Relaxed structures from a DFT study of interstitial Si in HfSi2 (Cmcm)

They can include metastable forms and reference structures, such as a clean host or a free molecule. Learned potentials proposed many of the starting structures, and made any amorphous part.

A periodic cell (Hf36Si73), relaxed in r2SCAN:
109
Lattice="10.9682 0 0 -5.4841 7.2948 10.9243 5.4841 -7.2948 10.9243" pbc="T T T"
Si 1.82 -0.758 2.73
Si 5.485 -0.791 2.73
Si 9.15 -0.758 2.73
Hf 3.691 1.502 2.73
Hf 7.279 1.502 2.73
Hf 0.001 1.665 2.73
Si 1.822 0.784 4.55
Si 9.148 0.784 4.55
Hf 3.653 -1.541 4.551
Hf 7.317 -1.542 4.551
Hf 10.969 -1.538 4.551
Si 5.485 0.755 4.564
Si 3.662 -3.652 6.359
Si 7.308 -3.652 6.359
Si 10.969 -3.649 6.357
Si 1.833 -0.781 6.37
Si 5.485 -0.793 6.378
Si 9.137 -0.782 6.37
Hf 0.001 1.506 6.415
Hf 3.66 1.541 6.383
Hf 7.31 1.541 6.383
Si -1.868 3.638 6.421
Si 1.869 3.638 6.421
Si 5.485 3.643 6.416
Si 5.485 -3.645 8.162
Si 9.154 -3.637 8.162
Si 12.784 -3.637 8.162
Hf 3.656 -1.544 8.188
Hf 7.314 -1.544 8.188
Hf 10.969 -1.534 8.186
Si 1.834 0.763 8.2
Si 5.485 0.78 8.193
Si 9.135 0.762 8.2
Si 0.001 3.65 8.223
Si 3.67 3.658 8.223
Si 7.3 3.658 8.223
Hf 5.485 -5.789 9.971
Hf 9.144 -5.754 10.002
Hf 12.794 -5.754 10.002
Si 3.617 -3.657 9.964
Si 7.353 -3.657 9.964
Si 10.969 -3.652 9.969
Si 1.836 -0.794 10.02
Si 5.485 -0.766 10.018
Si 9.133 -0.794 10.02
Hf 0.001 1.536 10.021
Hf 3.646 1.547 10.008
Hf 7.324 1.547 10.008
Si -1.822 3.643 10.026
Si 1.823 3.643 10.026
Si 5.485 3.646 10.028
Si -3.651 6.513 10.015
Si 0.001 6.502 10.007
Si 3.653 6.513 10.015
Si 5.485 -3.694 11.528
Si 7.306 -6.511 11.835
Si 10.969 -6.539 11.821
Si 14.632 -6.511 11.835
Si 9.182 -3.651 11.785
Si 12.756 -3.651 11.785
Hf 3.672 -1.562 11.849
Hf 7.297 -1.562 11.849
Hf 10.969 -1.547 11.826
Si 1.828 0.768 11.832
Si 9.142 0.768 11.832
Si 5.485 0.882 11.788
Si 0.001 3.655 11.837
Si 3.652 3.665 11.838
Si 7.317 3.665 11.838
Hf -1.831 5.753 11.835
Hf 1.833 5.753 11.834
Hf 5.485 5.757 11.834
Si 3.346 -3.695 13.655
Si 7.623 -3.695 13.655
Si 10.969 -3.657 13.655
Si 5.485 -2.818 13.655
Si 1.82 -0.776 13.655
Si 9.15 -0.776 13.655
Si 5.485 -0.504 13.655
Hf 0.001 1.546 13.655
Hf 3.647 1.564 13.655
Hf 7.322 1.564 13.655
Si -1.822 3.648 13.655
Si 1.823 3.648 13.655
Si 5.485 3.656 13.655
Si 9.182 -3.651 15.525
Si 12.756 -3.651 15.525
Hf 3.672 -1.561 15.46
Hf 7.297 -1.562 15.46
Hf 10.969 -1.546 15.484
Si 1.828 0.768 15.478
Si 9.142 0.768 15.478
Si 5.485 0.882 15.521
Si 0.001 3.655 15.473
Si 3.652 3.665 15.472
Si 7.317 3.665 15.472
Si 5.485 -3.694 15.781
Si 1.836 -0.794 17.29
Si 5.485 -0.766 17.291
Si 9.133 -0.794 17.289
Hf 0.001 1.536 17.288
Hf 3.646 1.547 17.302
Hf 7.324 1.547 17.302
Hf 3.656 -1.544 19.121
Hf 7.314 -1.544 19.121
Hf 10.969 -1.534 19.123
Si 1.834 0.763 19.109
Si 5.485 0.779 19.116
Si 9.135 0.762 19.109
